Relaxed surfaces of Ca2FeAlO5 (P21/m)

Miller indices refer to the conventional cell with roughly a = 5.3 Å, b = 14.5 Å, c = 5.5 Å, beta = 90.2°. A slab's termination, or an adsorbate's site, needn't be the most stable one. Unless it was free, the lattice is the bulk crystal's, which may come from another functional.

A (001) slab (16 Al, 32 Ca, 16 Fe and 80 O atoms), relaxed in r2SCAN+U with the first 64 atoms held:
144
Lattice="10.646 0 0 0 14.5698 0 0 0 26.0246" pbc="T T F"
O 0.478 3.642 9.644
O 5.801 3.642 9.644
Fe 2.378 3.642 10.008
Fe 7.701 3.642 10.008
O 2.574 9.269 10.066
O 7.897 9.269 10.066
O 2.574 12.585 10.066
O 7.897 12.585 10.066
Ca 0.038 8.845 10.265
Ca 5.361 8.845 10.265
Ca 0.038 13.01 10.265
Ca 5.361 13.01 10.265
Al 2.651 0 10.408
Al 7.974 0 10.408
Al 2.651 7.285 10.408
Al 7.974 7.285 10.408
Ca 5.264 1.56 10.551
Ca 10.587 1.56 10.551
Ca 5.264 5.725 10.551
Ca 10.587 5.725 10.551
O 2.728 1.985 10.749
O 8.051 1.985 10.749
O 2.728 5.3 10.749
O 8.051 5.3 10.749
Fe 2.924 10.927 10.807
Fe 8.247 10.927 10.807
O 4.824 10.927 11.171
O 10.147 10.927 11.171
O 3.963 7.473 11.732
O 9.286 7.473 11.732
O 3.963 14.382 11.732
O 9.286 14.382 11.732
O 1.362 7.473 11.762
O 6.685 7.473 11.762
O 1.362 14.382 11.762
O 6.685 14.382 11.762
O 2.042 10.927 12.514
O 7.365 10.927 12.514
O 0.108 2.118 12.79
O 5.431 2.118 12.79
O 0.108 5.167 12.79
O 5.431 5.167 12.79
Al 0.263 10.927 12.788
Al 5.586 10.927 12.788
Ca 2.577 1.562 13.023
Ca 7.9 1.562 13.023
Ca 2.577 5.723 13.023
Ca 7.9 5.723 13.023
Fe 5.309 0 13.166
Fe 10.632 0 13.166
Fe 5.309 7.285 13.166
Fe 10.632 7.285 13.166
Ca 2.717 8.847 13.31
Ca 8.04 8.847 13.31
Ca 2.717 13.008 13.31
Ca 8.04 13.008 13.31
Al 5.031 3.642 13.545
Al 10.354 3.642 13.545
O 5.186 9.403 13.543
O 10.509 9.403 13.543
O 5.186 12.452 13.543
O 10.509 12.452 13.543
O 3.252 3.642 13.819
O 8.575 3.642 13.819
O 1.687 7.424 6.587
O 7.006 7.426 6.589
O 1.682 14.429 6.587
O 7.008 14.429 6.587
O 2.092 10.926 7.084
O 7.414 10.928 7.083
O 5.22 2.046 7.34
O 10.543 2.049 7.339
O 5.217 5.237 7.34
O 10.541 5.24 7.342
Al 0.452 10.924 7.459
Al 5.773 10.931 7.46
Ca 2.741 1.539 7.561
Ca 8.061 1.541 7.562
Ca 2.74 5.744 7.562
Ca 8.066 5.745 7.563
Fe 0.234 0.116 7.669
Fe 5.558 0.11 7.668
Fe 0.236 7.176 7.667
Fe 5.557 7.173 7.669
Ca 2.828 8.975 7.758
Ca 8.145 8.975 7.76
Ca 2.821 12.881 7.76
Ca 8.149 12.88 7.759
O 5.118 9.409 7.914
O 10.441 9.399 7.905
O 10.44 12.444 7.913
O 5.117 12.454 7.906
Al 4.997 3.642 8.028
Al 10.32 3.644 8.028
O 3.2 3.641 8.294
O 8.523 3.642 8.294
O 3.933 0.126 8.97
O 9.257 0.126 8.968
O 3.935 7.16 8.969
O 9.257 7.16 8.971
O 1.303 0.26 9.218
O 6.626 0.259 9.218
O 1.304 7.023 9.218
O 6.627 7.023 9.219
O 3.873 0.274 14.375
O 9.196 0.273 14.375
O 3.872 7.012 14.375
O 9.195 7.01 14.375
O 1.294 0.115 14.754
O 6.616 0.115 14.752
O 1.292 7.168 14.758
O 6.616 7.167 14.76
O 0.416 3.644 15.19
O 5.738 3.643 15.19
Fe 2.35 3.643 15.55
Fe 7.673 3.64 15.55
O 2.484 9.257 15.717
O 7.81 9.267 15.712
O 2.489 12.601 15.72
O 7.81 12.609 15.723
Al 2.862 0.097 15.831
Al 8.185 0.09 15.832
Al 2.86 7.189 15.831
Al 8.182 7.179 15.831
Ca 0.069 8.961 15.843
Ca 5.399 8.961 15.844
Ca 0.078 12.896 15.844
Ca 5.396 12.895 15.843
Ca 0.021 1.544 16.089
Ca 5.347 1.542 16.09
Ca 0.025 5.742 16.095
Ca 5.343 5.74 16.094
O 2.499 1.921 16.238
O 7.822 1.918 16.238
O 2.499 5.365 16.24
O 7.821 5.361 16.241
Fe 3.006 10.928 16.336
Fe 8.33 10.933 16.337
O 4.766 10.927 16.645
O 10.091 10.93 16.645
O 4.215 7.408 16.934
O 9.534 7.407 16.934
O 4.217 14.449 16.934
O 9.543 14.449 16.934

A (001) slab (16 Al, 32 Ca, 16 Fe and 80 O atoms), relaxed in r2SCAN+U with the first 40 atoms held:
144
Lattice="10.646 0 0 0 14.5698 0 0 0 26.0246" pbc="T T F"
O 1.687 7.424 6.589
O 7.006 7.426 6.59
O 1.682 14.429 6.589
O 7.008 14.429 6.589
O 2.092 10.926 7.086
O 7.414 10.928 7.085
O 5.22 2.046 7.342
O 10.543 2.049 7.341
O 5.217 5.237 7.341
O 10.541 5.24 7.343
Al 0.452 10.924 7.461
Al 5.773 10.931 7.461
Ca 2.741 1.539 7.563
Ca 8.061 1.541 7.564
Ca 2.74 5.744 7.564
Ca 8.066 5.745 7.564
Fe 0.234 0.116 7.67
Fe 5.558 0.11 7.67
Fe 0.236 7.176 7.669
Fe 5.557 7.173 7.671
Ca 2.828 8.975 7.76
Ca 8.145 8.975 7.762
Ca 2.821 12.881 7.762
Ca 8.149 12.88 7.761
O 5.118 9.409 7.915
O 10.441 9.399 7.907
O 10.44 12.444 7.914
O 5.117 12.454 7.908
Al 4.997 3.642 8.03
Al 10.32 3.644 8.03
O 3.2 3.641 8.296
O 8.523 3.642 8.296
O 3.933 0.126 8.972
O 9.257 0.126 8.97
O 3.935 7.16 8.97
O 9.257 7.16 8.972
O 1.303 0.26 9.22
O 6.626 0.259 9.22
O 1.304 7.023 9.22
O 6.627 7.023 9.221
O 0.478 3.642 9.627
O 5.801 3.643 9.627
Fe 7.687 3.631 10.007
Fe 2.364 3.653 10.007
O 2.504 9.289 10.05
O 7.828 12.565 10.05
O 7.824 9.285 10.054
O 2.501 12.569 10.054
Ca 0.056 8.837 10.244
Ca 5.373 8.843 10.22
Ca 0.05 13.011 10.219
Ca 5.379 13.017 10.245
Al 2.682 7.329 10.405
Al 8.002 7.341 10.41
Al 2.68 14.514 10.41
Al 8.006 14.525 10.406
Ca 5.209 1.58 10.529
Ca 10.532 5.704 10.529
Ca 10.555 1.581 10.575
Ca 5.232 5.703 10.575
O 2.789 1.996 10.719
O 8.15 1.989 10.731
O 2.825 5.296 10.73
O 8.11 5.289 10.718
Fe 2.886 10.927 10.829
Fe 8.209 10.927 10.829
O 4.794 10.919 11.175
O 10.117 10.935 11.175
O 4.056 7.534 11.639
O 9.373 7.513 11.636
O 4.05 14.339 11.635
O 9.379 14.318 11.638
O 1.451 7.495 11.847
O 6.775 14.362 11.847
O 6.767 7.501 11.879
O 1.444 14.357 11.879
O 1.995 10.935 12.526
O 7.318 10.919 12.526
O 5.504 2.162 12.738
O 0.181 5.123 12.738
O 0.174 2.141 12.834
O 5.498 5.144 12.833
Al 0.216 10.934 12.811
Al 5.539 10.92 12.811
Ca 2.501 1.659 12.934
Ca 7.825 5.627 12.933
Ca 7.87 1.606 12.971
Ca 2.546 5.68 12.971
Fe 5.332 0.034 13.159
Fe 0.009 7.254 13.158
Fe 5.307 7.388 13.167
Fe 10.63 14.469 13.168
Ca 2.649 8.866 13.394
Ca 8.074 8.868 13.4
Ca 2.751 12.987 13.399
Ca 7.972 12.989 13.394
Al 5.031 3.623 13.58
Al 10.353 3.663 13.58
O 5.108 9.413 13.612
O 10.465 9.4 13.567
O 10.431 12.441 13.612
O 5.142 12.454 13.566
O 8.573 3.621 13.877
O 3.251 3.665 13.877
O 9.174 0.305 14.33
O 3.849 0.438 14.311
O 9.172 6.846 14.311
O 3.851 6.98 14.33
O 6.582 0.149 14.727
O 1.259 7.134 14.726
O 1.327 0.084 14.863
O 6.649 7.2 14.865
O 5.73 3.563 15.224
O 0.407 3.722 15.224
Fe 7.659 3.541 15.576
Fe 2.336 3.746 15.576
O 7.822 9.646 15.56
O 2.501 12.211 15.561
Al 8.215 0.036 15.836
Al 2.859 0.413 15.78
Al 8.183 6.871 15.78
Al 2.891 7.25 15.837
O 2.383 9.09 15.83
O 7.707 12.765 15.829
Ca 5.589 8.999 15.94
Ca 10.578 9.007 15.865
Ca 5.255 12.849 15.863
Ca 0.266 12.856 15.939
Ca 10.626 1.561 16.064
Ca 5.303 5.725 16.065
Ca 5.453 1.502 16.174
Ca 0.13 5.784 16.174
O 7.833 1.845 16.316
O 2.447 2.068 16.327
O 7.769 5.217 16.33
O 2.508 5.441 16.317
Fe 3.025 10.724 16.44
Fe 8.347 11.132 16.442
O 4.78 10.876 16.775
O 10.102 10.98 16.776
O 4.299 7.435 16.895
O 9.421 7.388 16.878
O 9.623 14.421 16.894
O 4.098 14.468 16.878

A (001) slab (16 Al, 32 Ca, 16 Fe and 80 O atoms), relaxed in r2SCAN+U with the first 40 atoms held:
144
Lattice="10.646 0 0 0 14.5698 0 0 0 26.0246" pbc="T T F"
O 4.215 7.408 6.589
O 9.534 7.407 6.589
O 4.217 14.449 6.589
O 9.543 14.449 6.589
O 4.766 10.927 6.877
O 10.091 10.93 6.878
Fe 3.006 10.928 7.187
Fe 8.33 10.933 7.186
O 2.499 1.921 7.285
O 7.822 1.918 7.285
O 2.499 5.365 7.282
O 7.821 5.361 7.282
Ca 0.021 1.544 7.434
Ca 5.347 1.542 7.433
Ca 0.025 5.742 7.428
Ca 5.343 5.74 7.428
Al 2.862 0.097 7.691
Al 8.185 0.09 7.691
Al 2.86 7.189 7.692
Al 8.182 7.179 7.692
Ca 0.069 8.961 7.679
Ca 5.399 8.961 7.678
Ca 0.078 12.896 7.679
Ca 5.396 12.895 7.68
O 2.484 9.257 7.806
O 7.81 9.267 7.811
O 2.489 12.601 7.803
O 7.81 12.609 7.8
Fe 2.35 3.643 7.973
Fe 7.673 3.64 7.973
O 0.416 3.644 8.333
O 5.738 3.643 8.333
O 1.294 0.115 8.769
O 6.616 0.115 8.771
O 1.292 7.168 8.765
O 6.616 7.167 8.762
O 3.873 0.274 9.148
O 9.196 0.273 9.148
O 3.872 7.012 9.148
O 9.195 7.01 9.148
O 3.255 3.644 9.679
O 8.578 3.642 9.678
Al 5.031 3.643 9.962
Al 10.354 3.643 9.962
O 5.129 9.418 9.965
O 10.452 9.418 9.966
O 5.128 12.435 9.965
O 10.451 12.436 9.964
Ca 2.727 8.866 10.17
Ca 8.051 8.866 10.168
Ca 2.728 12.991 10.171
Ca 8.051 12.991 10.172
Fe 0.009 7.332 10.36
Fe 5.332 7.332 10.36
Fe 0.009 14.524 10.36
Fe 5.332 14.524 10.36
Ca 2.535 1.604 10.51
Ca 7.857 1.603 10.509
Ca 2.535 5.682 10.511
Ca 7.859 5.681 10.513
O 0.168 2.131 10.723
O 5.49 2.131 10.724
O 0.168 5.154 10.726
O 5.491 5.155 10.725
Al 0.227 10.928 10.746
Al 5.55 10.927 10.746
O 2.012 10.928 11.005
O 7.334 10.928 11.005
O 1.464 7.514 11.646
O 6.787 7.515 11.645
O 1.464 14.343 11.647
O 6.786 14.343 11.647
O 4.058 7.531 11.893
O 9.381 7.531 11.893
O 4.059 14.32 11.895
O 9.382 14.32 11.895
O 4.797 10.927 12.377
O 10.12 10.927 12.376
Fe 2.887 10.928 12.719
Fe 8.21 10.928 12.72
O 2.821 1.998 12.76
O 8.145 1.998 12.759
O 2.818 5.285 12.763
O 8.141 5.285 12.764
Ca 5.202 1.603 12.945
Ca 10.526 1.603 12.945
Ca 5.202 5.68 12.948
Ca 10.524 5.68 12.948
Al 2.678 7.334 13.109
Al 8.001 7.335 13.11
Al 2.679 14.521 13.111
Al 8.002 14.523 13.11
Ca 0.054 8.838 13.308
Ca 5.376 8.838 13.307
Ca 0.054 13.016 13.31
Ca 5.377 13.015 13.311
Fe 2.36 3.641 13.488
Fe 7.683 3.64 13.488
O 2.49 9.292 13.493
O 7.813 9.292 13.494
O 2.491 12.564 13.496
O 7.813 12.564 13.495
O 0.477 3.641 13.908
O 5.8 3.641 13.908
O 1.281 0.305 14.239
O 6.604 0.307 14.239
O 1.281 6.979 14.237
O 6.604 6.98 14.237
O 3.912 0.098 14.591
O 9.235 0.097 14.589
O 3.912 7.19 14.585
O 9.235 7.19 14.587
O 3.186 3.64 15.207
O 8.509 3.639 15.207
Al 4.977 3.643 15.506
Al 10.301 3.641 15.506
O 5.121 9.405 15.634
O 10.445 9.41 15.632
O 5.12 12.438 15.629
O 10.441 12.442 15.632
Fe 0.231 0.132 15.823
Fe 5.554 0.138 15.823
Fe 0.232 7.152 15.822
Fe 5.555 7.157 15.823
Ca 2.832 8.99 15.802
Ca 8.159 8.99 15.803
Ca 2.835 12.864 15.804
Ca 8.153 12.864 15.803
Ca 2.738 1.545 15.949
Ca 2.742 5.74 15.941
Ca 8.062 5.74 15.94
Ca 8.065 1.544 15.951
Al 0.456 10.928 16.092
Al 5.779 10.923 16.092
O 5.188 2.05 16.193
O 10.512 2.048 16.192
O 5.186 5.24 16.186
O 10.508 5.238 16.187
O 2.087 10.927 16.508
O 7.41 10.925 16.508
O 1.677 7.413 16.901
O 7.001 7.414 16.901
O 1.674 14.437 16.903
O 6.996 14.438 16.903

A (001) slab with H added as an adsorbate (16 Al, 32 Ca, 16 Fe, 1 H and 80 O atoms, net moment 1 μB), relaxed in r2SCAN+U with the first 40 atoms held:
145
Lattice="10.646 0 0 0 14.5698 0 0 0 26.0246" pbc="T T F"
O 1.687 7.424 6.589
O 7.006 7.426 6.59
O 1.682 14.429 6.589
O 7.008 14.429 6.589
O 2.092 10.926 7.086
O 7.414 10.928 7.085
O 5.22 2.046 7.342
O 10.543 2.049 7.341
O 5.217 5.237 7.341
O 10.541 5.24 7.343
Al 0.452 10.924 7.461
Al 5.773 10.931 7.461
Ca 2.741 1.539 7.563
Ca 8.061 1.541 7.564
Ca 2.74 5.744 7.564
Ca 8.066 5.745 7.564
Fe 0.234 0.116 7.67
Fe 5.558 0.11 7.67
Fe 0.236 7.176 7.669
Fe 5.557 7.173 7.671
Ca 2.828 8.975 7.76
Ca 8.145 8.975 7.762
Ca 2.821 12.881 7.762
Ca 8.149 12.88 7.761
O 5.118 9.409 7.915
O 10.441 9.399 7.907
O 10.44 12.444 7.914
O 5.117 12.454 7.908
Al 4.997 3.642 8.03
Al 10.32 3.644 8.03
O 3.2 3.641 8.296
O 8.523 3.642 8.296
O 3.933 0.126 8.972
O 9.257 0.126 8.97
O 3.935 7.16 8.97
O 9.257 7.16 8.972
O 1.303 0.26 9.22
O 6.626 0.259 9.22
O 1.304 7.023 9.22
O 6.627 7.023 9.221
O 0.476 3.637 9.629
O 5.8 3.643 9.626
Fe 7.687 3.631 10.009
Fe 2.364 3.657 10.007
O 2.506 9.292 10.043
O 7.845 12.569 10.046
O 7.817 9.288 10.051
O 2.498 12.572 10.054
Ca 0.057 8.825 10.243
Ca 5.37 8.844 10.223
Ca 0.039 13.004 10.21
Ca 5.39 13.013 10.244
Al 2.684 7.329 10.407
Al 7.997 7.35 10.417
Al 2.679 14.505 10.404
Al 8.003 14.523 10.403
Ca 5.2 1.586 10.513
Ca 10.523 5.708 10.523
Ca 10.563 1.584 10.584
Ca 5.238 5.711 10.584
O 2.776 1.995 10.725
O 8.16 1.987 10.733
O 2.833 5.297 10.724
O 8.104 5.284 10.724
Fe 2.888 10.924 10.824
Fe 8.214 10.926 10.827
O 4.79 10.929 11.195
O 10.123 10.924 11.16
O 4.052 7.545 11.643
O 9.367 7.511 11.637
O 4.047 14.331 11.635
O 9.366 14.333 11.666
O 1.445 7.493 11.837
O 6.778 14.347 11.839
O 6.759 7.504 11.877
O 1.44 14.353 11.878
O 2 10.936 12.519
O 7.325 10.923 12.522
O 5.5 2.162 12.714
O 0.173 5.101 12.704
O 5.501 5.136 12.828
Al 0.221 10.911 12.793
Al 5.548 10.919 12.825
Ca 2.504 1.656 12.935
O 0.149 2.112 12.904
Ca 7.812 5.635 12.941
Ca 7.903 1.578 12.964
Ca 2.544 5.686 12.963
Fe 5.339 0.056 13.14
Fe 10.628 14.416 13.148
Fe 0.004 7.266 13.166
Fe 5.307 7.419 13.183
Ca 2.619 8.86 13.412
Ca 8.078 8.88 13.429
Ca 2.808 12.972 13.366
Ca 7.921 12.955 13.465
Al 5.031 3.621 13.565
Al 10.339 3.679 13.576
O 5.124 9.42 13.639
O 10.497 9.38 13.56
O 10.415 12.425 13.573
O 5.204 12.462 13.597
O 8.566 3.596 13.909
O 3.251 3.661 13.869
O 3.859 0.444 14.316
O 9.184 6.811 14.325
O 3.851 6.968 14.324
O 9.234 0.263 14.45
O 6.61 0.244 14.644
O 1.278 7.082 14.687
O 1.333 0.04 14.844
O 6.647 7.182 14.852
O 5.715 3.547 15.219
O 0.413 3.747 15.214
O 2.523 12.184 15.5
Fe 7.63 3.528 15.596
Fe 2.346 3.761 15.568
O 7.909 9.579 15.555
Al 8.097 0.082 15.818
Al 2.847 0.386 15.767
Ca 0.016 1.591 15.847
Al 8.175 6.867 15.784
Al 2.896 7.262 15.831
O 2.309 9.052 15.828
Ca 0.318 12.752 15.834
Ca 10.455 9.053 15.927
Ca 5.217 12.793 15.941
Ca 5.285 5.739 16.038
Ca 5.693 9.03 16.018
O 7.601 12.926 16.011
Ca 5.4 1.492 16.137
Ca 0.15 5.807 16.172
O 2.398 2.048 16.274
O 7.73 5.202 16.33
O 2.537 5.438 16.329
O 7.803 1.819 16.387
Fe 2.955 10.675 16.429
Fe 8.404 11.202 16.354
O 4.691 10.836 16.815
O 10.206 11.029 16.838
O 9.409 7.329 16.909
O 4.312 7.459 16.875
O 4.068 14.465 16.889
O 9.643 14.46 16.993
H 9.436 14.218 17.898

A (001) slab with H added as an adsorbate (16 Al, 32 Ca, 16 Fe, 1 H and 80 O atoms, net moment 1 μB), relaxed in r2SCAN+U with the first 40 atoms held:
145
Lattice="10.646 0 0 0 14.5698 0 0 0 26.0246" pbc="T T F"
O 1.687 7.424 6.589
O 7.006 7.426 6.59
O 1.682 14.429 6.589
O 7.008 14.429 6.589
O 2.092 10.926 7.086
O 7.414 10.928 7.085
O 5.22 2.046 7.342
O 10.543 2.049 7.341
O 5.217 5.237 7.341
O 10.541 5.24 7.343
Al 0.452 10.924 7.461
Al 5.773 10.931 7.461
Ca 2.741 1.539 7.563
Ca 8.061 1.541 7.564
Ca 2.74 5.744 7.564
Ca 8.066 5.745 7.564
Fe 0.234 0.116 7.67
Fe 5.558 0.11 7.67
Fe 0.236 7.176 7.669
Fe 5.557 7.173 7.671
Ca 2.828 8.975 7.76
Ca 8.145 8.975 7.762
Ca 2.821 12.881 7.762
Ca 8.149 12.88 7.761
O 5.118 9.409 7.915
O 10.441 9.399 7.907
O 10.44 12.444 7.914
O 5.117 12.454 7.908
Al 4.997 3.642 8.03
Al 10.32 3.644 8.03
O 3.2 3.641 8.296
O 8.523 3.642 8.296
O 3.933 0.126 8.972
O 9.257 0.126 8.97
O 3.935 7.16 8.97
O 9.257 7.16 8.972
O 1.303 0.26 9.22
O 6.626 0.259 9.22
O 1.304 7.023 9.22
O 6.627 7.023 9.221
O 0.473 3.639 9.632
O 5.801 3.65 9.627
Fe 7.688 3.642 10.002
Fe 2.361 3.656 10.005
O 2.512 9.281 10.037
O 7.82 9.274 10.05
O 7.791 12.555 10.047
O 2.52 12.57 10.066
Ca 0.058 8.835 10.236
Ca 5.376 8.844 10.211
Ca 0.051 13.028 10.249
Ca 5.368 13.019 10.245
Al 2.685 7.333 10.397
Al 8.008 7.336 10.407
Al 2.68 14.531 10.414
Al 7.998 14.52 10.403
Ca 5.22 1.583 10.528
Ca 10.546 5.704 10.539
Ca 10.547 1.566 10.609
Ca 5.232 5.703 10.569
O 2.803 2.005 10.714
O 8.14 2.011 10.743
O 2.823 5.304 10.725
O 8.123 5.296 10.721
Fe 2.889 10.916 10.814
Fe 8.208 10.919 10.809
O 4.796 10.911 11.176
O 10.11 10.925 11.174
O 4.058 7.535 11.646
O 9.373 7.512 11.643
O 9.324 14.306 11.629
O 4.065 14.359 11.628
O 1.456 7.512 11.836
O 6.778 7.502 11.883
O 1.469 14.368 11.882
O 6.761 14.388 11.873
O 1.981 10.908 12.504
O 7.338 10.914 12.519
O 0.202 2.204 12.839
O 5.482 2.16 12.753
O 0.209 5.157 12.772
O 5.535 5.154 12.831
Al 0.205 10.902 12.814
Al 5.563 10.93 12.802
Ca 2.511 1.684 12.924
Ca 7.853 5.623 12.93
Ca 7.915 1.595 12.96
Ca 2.568 5.718 12.96
Fe 5.306 0.075 13.173
Fe 0.023 7.28 13.162
Fe 5.322 7.402 13.158
Fe 0.023 14.539 13.204
Ca 2.797 12.962 13.306
Ca 8.098 12.988 13.282
Ca 2.658 8.872 13.387
Ca 8.087 8.863 13.388
O 5.155 12.466 13.536
Al 5.044 3.64 13.575
Al 10.416 3.696 13.611
O 5.133 9.425 13.615
O 10.47 9.361 13.569
O 10.371 12.337 13.676
O 3.266 3.715 13.838
O 8.636 3.609 13.952
O 3.726 0.314 14.304
O 9.204 6.804 14.331
O 3.888 7 14.345
O 9.184 0.291 14.491
O 1.3 7.162 14.702
O 6.485 0.28 14.786
O 6.691 7.225 14.886
O 5.761 3.605 15.215
O 0.505 3.689 15.268
O 1.28 0.299 15.398
O 7.88 9.686 15.542
O 2.481 12.175 15.477
Fe 7.647 3.57 15.594
Fe 2.446 3.801 15.581
Al 8.002 0.063 15.786
Al 8.213 6.866 15.794
Al 2.919 7.294 15.846
Ca 0.322 12.877 15.822
Ca 5.185 12.901 15.807
Al 2.934 0.529 15.895
Ca 5.638 9.039 15.929
O 2.36 9.102 15.858
Ca 10.558 9.076 15.887
O 7.607 12.826 15.867
Ca 10.358 1.658 16.011
Ca 0.182 5.823 16.117
Ca 5.313 5.776 16.052
O 2.547 5.503 16.33
Ca 5.396 1.648 16.382
O 7.851 1.872 16.406
O 3.076 2.272 16.357
O 7.777 5.227 16.378
Fe 3.039 10.735 16.412
Fe 8.338 11.201 16.395
O 4.787 10.91 16.751
O 10.078 11.092 16.82
O 9.455 7.408 16.878
O 4.336 7.499 16.895
O 4.158 14.477 16.957
O 9.41 14.39 17.068
H 9.168 14.199 17.975

A (001) slab with H added as an adsorbate (16 Al, 32 Ca, 16 Fe, 1 H and 80 O atoms, net moment 1 μB), relaxed in r2SCAN+U with the first 40 atoms held:
145
Lattice="10.646 0 0 0 14.5698 0 0 0 26.0246" pbc="T T F"
O 4.215 7.408 6.589
O 9.534 7.407 6.589
O 4.217 14.449 6.589
O 9.543 14.449 6.589
O 4.766 10.927 6.877
O 10.091 10.93 6.878
Fe 3.006 10.928 7.187
Fe 8.33 10.933 7.186
O 2.499 1.921 7.285
O 7.822 1.918 7.285
O 2.499 5.365 7.282
O 7.821 5.361 7.282
Ca 0.021 1.544 7.434
Ca 5.347 1.542 7.433
Ca 0.025 5.742 7.428
Ca 5.343 5.74 7.428
Al 2.862 0.097 7.691
Al 8.185 0.09 7.691
Al 2.86 7.189 7.692
Al 8.182 7.179 7.692
Ca 0.069 8.961 7.679
Ca 5.399 8.961 7.678
Ca 0.078 12.896 7.679
Ca 5.396 12.895 7.68
O 2.484 9.257 7.806
O 7.81 9.267 7.811
O 2.489 12.601 7.803
O 7.81 12.609 7.8
Fe 2.35 3.643 7.973
Fe 7.673 3.64 7.973
O 0.416 3.644 8.333
O 5.738 3.643 8.333
O 1.294 0.115 8.769
O 6.616 0.115 8.771
O 1.292 7.168 8.765
O 6.616 7.167 8.762
O 3.873 0.274 9.148
O 9.196 0.273 9.148
O 3.872 7.012 9.148
O 9.195 7.01 9.148
O 3.256 3.647 9.681
O 8.578 3.649 9.679
O 10.46 9.423 9.948
Al 5.032 3.642 9.963
Al 10.354 3.657 9.966
O 5.134 9.418 9.962
O 5.137 12.439 9.968
O 10.431 12.434 9.974
Ca 2.72 8.865 10.164
Ca 8.064 8.871 10.172
Ca 2.74 12.993 10.168
Ca 8.037 12.99 10.163
Fe 0.009 7.33 10.357
Fe 5.334 7.333 10.354
Fe 0.004 14.502 10.368
Fe 5.335 14.544 10.364
Ca 2.503 1.603 10.472
Ca 7.867 1.607 10.513
Ca 2.545 5.687 10.537
Ca 7.87 5.684 10.52
O 0.152 2.138 10.719
O 5.5 2.132 10.729
O 0.174 5.163 10.735
O 5.488 5.152 10.729
Al 0.226 10.922 10.748
Al 5.559 10.926 10.741
O 2.014 10.933 10.982
O 7.341 10.937 11.013
O 6.783 7.513 11.647
O 1.475 14.341 11.617
O 6.797 14.339 11.647
O 1.453 7.512 11.664
O 4.049 7.527 11.88
O 9.367 7.553 11.853
O 4.074 14.329 11.91
O 9.399 14.334 11.945
O 4.808 10.927 12.368
O 10.128 10.903 12.38
O 2.8 1.973 12.715
Fe 2.897 10.946 12.69
Fe 8.222 10.95 12.729
O 8.127 1.969 12.782
O 2.817 5.279 12.814
O 8.164 5.261 12.766
Ca 10.52 1.625 12.924
Ca 5.209 5.675 12.948
Ca 5.188 1.613 12.955
Ca 10.57 5.752 12.984
Al 8.003 7.345 13.09
Al 2.678 7.377 13.108
Al 7.99 14.538 13.128
Al 2.663 14.554 13.103
Ca 5.389 8.836 13.304
Ca 0.059 12.987 13.331
Ca 5.38 13.007 13.268
Ca 0.038 8.807 13.363
Fe 2.354 3.599 13.467
Fe 7.733 3.63 13.512
O 2.503 9.323 13.479
O 7.8 9.318 13.497
O 2.497 12.579 13.461
O 7.854 12.597 13.521
O 5.849 3.633 13.933
O 0.476 3.682 13.867
O 1.23 0.281 14.201
O 6.56 0.283 14.243
O 6.608 6.965 14.226
O 1.347 7.074 14.31
O 9.227 7.207 14.479
O 3.846 0.14 14.629
O 3.953 7.211 14.556
O 9.198 0.193 14.725
O 3.2 3.576 15.177
O 8.595 3.593 15.24
Al 4.977 3.619 15.506
Al 10.385 3.679 15.511
O 10.426 12.264 15.536
O 5.129 9.44 15.609
O 5.049 12.456 15.605
Ca 2.654 5.72 15.732
Ca 2.891 8.981 15.738
Fe 5.473 0.008 15.808
Fe 0.21 0.306 15.805
Ca 8.145 5.766 15.847
Fe 5.556 7.091 15.818
Ca 8.123 8.976 15.801
O 10.458 9.276 15.827
Ca 2.717 12.854 15.757
Ca 8.223 12.87 15.843
Ca 7.752 1.581 15.944
Fe 0.167 7.221 15.969
Ca 2.714 1.574 16.12
Al 0.462 10.831 16.139
Al 5.765 10.962 16.067
O 5.278 2.043 16.209
O 0.261 2.19 16.228
O 5.118 5.225 16.167
O 10.587 5.271 16.195
O 2.099 10.87 16.538
O 7.392 10.946 16.494
O 7.013 7.362 16.885
O 1.589 14.391 16.899
O 6.908 14.363 16.912
O 1.974 7.383 17.134
H 1.902 7.462 18.087
